Relaxed structures from a DFT study of Ti(N(CH3)2)2 adsorbed on Si/Ti-terminated C54-TiSi2(131) (axes a < b < c)

They can include metastable forms and reference structures, such as a clean host or a free molecule. Learned potentials proposed many of the starting structures, and made any amorphous part.

A slab (C4H12N2Si48Ti25), relaxed in rev-vdW-DF2 with the first 36 atoms held:
91
Lattice="11.2998 0 0 -0.3276 9.7828 0 0 0 25" pbc="T T F"
Ti 2.534 0.134 6.02
Si -0.004 1.211 6
Si 8.731 2.317 6.04
Ti 6.192 3.394 6.02
Si 3.653 4.472 6
Si 1.088 5.578 6.04
Ti 9.849 6.655 6.02
Si 7.311 7.733 6
Si 4.746 8.839 6.04
Si 6.667 0.95 6.575
Si 4.103 2.057 6.615
Ti 1.564 3.134 6.596
Si 10.325 4.211 6.575
Si 7.76 5.317 6.615
Ti 5.221 6.395 6.596
Si 2.682 7.472 6.575
Si 0.117 8.578 6.615
Ti 8.879 9.656 6.596
Si 4.083 0.167 8.302
Si 1.518 1.274 8.342
Ti 10.279 2.351 8.322
Si 7.74 3.428 8.302
Si 5.175 4.535 8.342
Ti 2.636 5.612 8.322
Si 0.098 6.689 8.302
Si 8.832 7.796 8.342
Ti 6.294 8.873 8.322
Si 8.189 1.013 8.918
Ti 5.651 2.09 8.898
Si 3.112 3.168 8.878
Si 0.547 4.274 8.918
Ti 9.308 5.351 8.898
Si 6.769 6.428 8.878
Si 4.204 7.535 8.918
Ti 1.666 8.612 8.898
Si 10.427 9.69 8.878
Si 0.521 2.373 10.608
Si 9.277 3.489 10.633
Si 4.162 5.657 10.612
Si 7.831 8.904 10.62
Si 5.589 0.269 10.693
Ti 3.047 1.328 10.682
Ti 6.705 4.594 10.679
Si 1.604 6.777 10.681
Ti 10.366 7.846 10.658
Ti 9.732 1.031 11.214
Si 7.23 2.158 11.21
Ti 2.079 4.299 11.207
Si 10.872 5.396 11.189
Ti 5.745 7.574 11.232
Si 3.239 8.667 11.172
Si 4.612 3.265 11.289
Si 8.286 6.508 11.292
Si 0.618 9.779 11.279
Ti 7.127 0.276 12.885
Ti 10.793 3.496 12.858
Si 8.363 4.501 12.864
Ti 3.128 6.8 12.886
Si 0.682 7.782 12.878
Si 4.676 1.306 12.951
Si 1.964 2.456 12.968
Si 5.638 5.754 12.973
Si 9.278 8.968 12.978
Si 3.574 4.319 13.447
Ti 2.207 9.778 13.439
Si -0.032 1.015 13.501
Si 8.778 2.06 13.532
Si 1.09 5.338 13.513
Si 4.692 8.671 13.497
Ti 6.18 3.347 13.602
Ti 9.857 6.478 13.591
Si 7.227 7.637 13.609
Ti 7.523 5.498 15.003
N 6.311 3.941 15.662
N 9.35 6.158 15.664
H 9.409 4.039 15.927
H 5.639 5.977 15.885
H 9.279 8.267 15.902
H 7.358 2.148 16.078
H 4.396 4.792 16.165
C 5.48 4.942 16.325
H 10.909 4.855 16.352
C 9.809 4.962 16.394
C 9.656 7.38 16.429
C 6.67 2.845 16.578
H 10.747 7.495 16.572
H 5.772 2.28 16.884
H 5.694 5.004 17.408
H 9.188 7.345 17.432
H 7.16 3.227 17.496
H 9.495 4.994 17.456

A slab (C4H12N2Si48Ti25), relaxed in rev-vdW-DF2 with the first 36 atoms held:
91
Lattice="11.2998 0 0 -0.3276 9.7828 0 0 0 25" pbc="T T F"
Ti 2.534 0.134 6.02
Si -0.004 1.211 6
Si 8.731 2.317 6.04
Ti 6.192 3.394 6.02
Si 3.653 4.472 6
Si 1.088 5.578 6.04
Ti 9.849 6.655 6.02
Si 7.311 7.733 6
Si 4.746 8.839 6.04
Si 6.667 0.95 6.575
Si 4.103 2.057 6.615
Ti 1.564 3.134 6.596
Si 10.325 4.211 6.575
Si 7.76 5.317 6.615
Ti 5.221 6.395 6.596
Si 2.682 7.472 6.575
Si 0.117 8.578 6.615
Ti 8.879 9.656 6.596
Si 4.083 0.167 8.302
Si 1.518 1.274 8.342
Ti 10.279 2.351 8.322
Si 7.74 3.428 8.302
Si 5.175 4.535 8.342
Ti 2.636 5.612 8.322
Si 0.098 6.689 8.302
Si 8.832 7.796 8.342
Ti 6.294 8.873 8.322
Si 8.189 1.013 8.918
Ti 5.651 2.09 8.898
Si 3.112 3.168 8.878
Si 0.547 4.274 8.918
Ti 9.308 5.351 8.898
Si 6.769 6.428 8.878
Si 4.204 7.535 8.918
Ti 1.666 8.612 8.898
Si 10.427 9.69 8.878
Si 0.516 2.382 10.62
Si 4.178 5.634 10.607
Si 1.634 6.75 10.633
Si 7.819 8.917 10.612
Si 5.589 0.255 10.681
Ti 3.051 1.324 10.658
Si 9.247 3.53 10.692
Ti 6.704 4.589 10.682
Ti 10.363 7.855 10.679
Ti 9.73 1.052 11.232
Si 7.224 2.145 11.172
Ti 2.089 4.291 11.214
Si 10.887 5.418 11.209
Ti 5.736 7.559 11.207
Si 3.23 8.656 11.189
Si 4.603 3.257 11.279
Si 8.27 6.525 11.289
Si 0.643 9.769 11.292
Ti 7.113 0.277 12.887
Si 4.667 1.26 12.878
Ti 10.784 3.537 12.884
Ti 3.151 6.756 12.858
Si 0.72 7.762 12.863
Si 1.963 2.446 12.979
Si 8.333 4.567 12.952
Si 5.622 5.717 12.968
Si 9.295 9.015 12.973
Ti 6.192 3.256 13.439
Si 7.231 7.58 13.447
Si 8.677 2.149 13.497
Si 3.626 4.276 13.501
Si 1.136 5.32 13.532
Si 4.748 8.598 13.513
Si 11.212 1.114 13.611
Ti 9.837 6.607 13.602
Ti 2.215 9.738 13.591
Ti -0.119 8.758 15.003
N 9.969 7.2 15.662
N 1.71 9.412 15.664
H 1.972 1.738 15.906
H 1.771 7.293 15.919
H 9.298 9.236 15.888
H 11.019 5.409 16.077
H 8.054 8.051 16.165
H 3.27 8.108 16.35
C 9.138 8.201 16.326
C 2.348 0.849 16.431
C 2.169 8.214 16.39
H 3.439 0.961 16.573
C 10.33 6.104 16.578
H 9.433 5.537 16.883
H 1.88 0.813 17.434
H 9.352 8.261 17.409
H 10.819 6.487 17.496
H 1.853 8.242 17.452

A slab (C4H12N2Si48Ti25), relaxed in rev-vdW-DF2 with the first 36 atoms held:
91
Lattice="11.2998 0 0 -0.3276 9.7828 0 0 0 25" pbc="T T F"
Ti 2.534 0.134 6.02
Si -0.004 1.211 6
Si 8.731 2.317 6.04
Ti 6.192 3.394 6.02
Si 3.653 4.472 6
Si 1.088 5.578 6.04
Ti 9.849 6.655 6.02
Si 7.311 7.733 6
Si 4.746 8.839 6.04
Si 6.667 0.95 6.575
Si 4.103 2.057 6.615
Ti 1.564 3.134 6.596
Si 10.325 4.211 6.575
Si 7.76 5.317 6.615
Ti 5.221 6.395 6.596
Si 2.682 7.472 6.575
Si 0.117 8.578 6.615
Ti 8.879 9.656 6.596
Si 4.083 0.167 8.302
Si 1.518 1.274 8.342
Ti 10.279 2.351 8.322
Si 7.74 3.428 8.302
Si 5.175 4.535 8.342
Ti 2.636 5.612 8.322
Si 0.098 6.689 8.302
Si 8.832 7.796 8.342
Ti 6.294 8.873 8.322
Si 8.189 1.013 8.918
Ti 5.651 2.09 8.898
Si 3.112 3.168 8.878
Si 0.547 4.274 8.918
Ti 9.308 5.351 8.898
Si 6.769 6.428 8.878
Si 4.204 7.535 8.918
Ti 1.666 8.612 8.898
Si 10.427 9.69 8.878
Si 5.619 0.228 10.634
Si 0.504 2.396 10.612
Si 4.174 5.643 10.62
Si 7.836 8.895 10.608
Ti 3.048 1.333 10.679
Si 9.246 3.516 10.681
Ti 6.709 4.585 10.658
Si 1.604 6.791 10.693
Ti 10.362 7.851 10.682
Ti 9.721 1.038 11.207
Si 7.215 2.135 11.189
Ti 2.088 4.313 11.232
Si 10.882 5.406 11.172
Ti 5.747 7.553 11.214
Si 3.245 8.679 11.209
Si 0.955 0.004 11.289
Si 4.629 3.248 11.291
Si 8.261 6.518 11.279
Ti 7.136 0.235 12.858
Si 4.706 1.242 12.864
Ti 10.771 3.539 12.886
Si 8.325 4.521 12.878
Ti 3.142 6.799 12.884
Si 1.981 2.493 12.973
Si 5.62 5.708 12.978
Si 0.691 7.829 12.952
Si 9.28 8.978 12.968
Si 11.216 1.059 13.447
Ti 9.85 6.518 13.439
Si 8.733 2.077 13.513
Si 1.034 5.411 13.497
Si 7.284 7.537 13.501
Si 4.793 8.582 13.532
Ti 2.524 0.086 13.602
Ti 6.2 3.218 13.591
Si 3.568 4.376 13.608
Ti 3.867 2.239 15.003
N 2.657 0.679 15.662
N 5.692 2.904 15.664
H 5.762 0.787 15.929
H 1.982 2.714 15.885
H 5.611 5.014 15.899
H 3.389 8.678 16.082
H 0.741 1.528 16.163
C 1.825 1.68 16.325
H 7.257 1.611 16.359
C 6.156 1.712 16.397
C 5.992 4.128 16.428
H 7.082 4.25 16.572
C 2.698 9.372 16.581
H 1.804 8.802 16.89
H 2.038 1.742 17.407
H 5.523 4.092 17.43
H 5.838 1.743 17.458
H 3.187 9.76 17.497

A slab (C4H12N2Si48Ti25), relaxed in rev-vdW-DF2 with the first 36 atoms held:
91
Lattice="11.2998 0 0 -0.3276 9.7828 0 0 0 25" pbc="T T F"
Ti 2.534 0.134 6.02
Si -0.004 1.211 6
Si 8.731 2.317 6.04
Ti 6.192 3.394 6.02
Si 3.653 4.472 6
Si 1.088 5.578 6.04
Ti 9.849 6.655 6.02
Si 7.311 7.733 6
Si 4.746 8.839 6.04
Si 6.667 0.95 6.575
Si 4.103 2.057 6.615
Ti 1.564 3.134 6.596
Si 10.325 4.211 6.575
Si 7.76 5.317 6.615
Ti 5.221 6.395 6.596
Si 2.682 7.472 6.575
Si 0.117 8.578 6.615
Ti 8.879 9.656 6.596
Si 4.083 0.167 8.302
Si 1.518 1.274 8.342
Ti 10.279 2.351 8.322
Si 7.74 3.428 8.302
Si 5.175 4.535 8.342
Ti 2.636 5.612 8.322
Si 0.098 6.689 8.302
Si 8.832 7.796 8.342
Ti 6.294 8.873 8.322
Si 8.189 1.013 8.918
Ti 5.651 2.09 8.898
Si 3.112 3.168 8.878
Si 0.547 4.274 8.918
Ti 9.308 5.351 8.898
Si 6.769 6.428 8.878
Si 4.204 7.535 8.918
Ti 1.666 8.612 8.898
Si 10.427 9.69 8.878
Si 5.619 0.228 10.633
Si 0.504 2.396 10.612
Si 4.174 5.643 10.62
Si 7.836 8.895 10.608
Ti 3.048 1.333 10.679
Si 9.246 3.516 10.681
Ti 6.709 4.585 10.658
Si 1.604 6.791 10.692
Ti 10.362 7.85 10.682
Ti 9.721 1.038 11.207
Si 7.215 2.135 11.189
Ti 2.088 4.313 11.232
Si 10.882 5.406 11.172
Ti 5.747 7.552 11.214
Si 3.245 8.679 11.209
Si 0.955 0.004 11.289
Si 4.628 3.247 11.292
Si 8.261 6.518 11.279
Ti 7.136 0.235 12.858
Si 4.705 1.24 12.864
Ti 10.77 3.538 12.886
Si 8.324 4.521 12.878
Ti 3.141 6.798 12.884
Si 1.98 2.493 12.974
Si 5.621 5.707 12.979
Si 0.691 7.828 12.952
Si 9.279 8.978 12.968
Si 11.216 1.058 13.447
Ti 9.85 6.517 13.439
Si 8.733 2.077 13.513
Si 1.035 5.41 13.497
Si 7.283 7.537 13.501
Si 4.794 8.581 13.532
Ti 2.523 0.085 13.603
Ti 6.2 3.217 13.592
Si 3.569 4.375 13.608
Ti 3.866 2.237 15.002
N 2.658 0.677 15.663
N 5.693 2.896 15.665
H 5.786 0.779 15.922
H 1.98 2.711 15.889
H 5.599 5.005 15.907
H 3.391 8.675 16.079
H 0.741 1.522 16.169
C 1.825 1.676 16.328
H 7.266 1.62 16.37
C 6.163 1.706 16.397
C 5.987 4.121 16.431
H 7.077 4.248 16.572
C 2.701 9.369 16.58
H 1.808 8.799 16.892
H 2.04 1.738 17.41
H 5.522 4.079 17.436
H 5.836 1.729 17.456
H 3.193 9.757 17.495
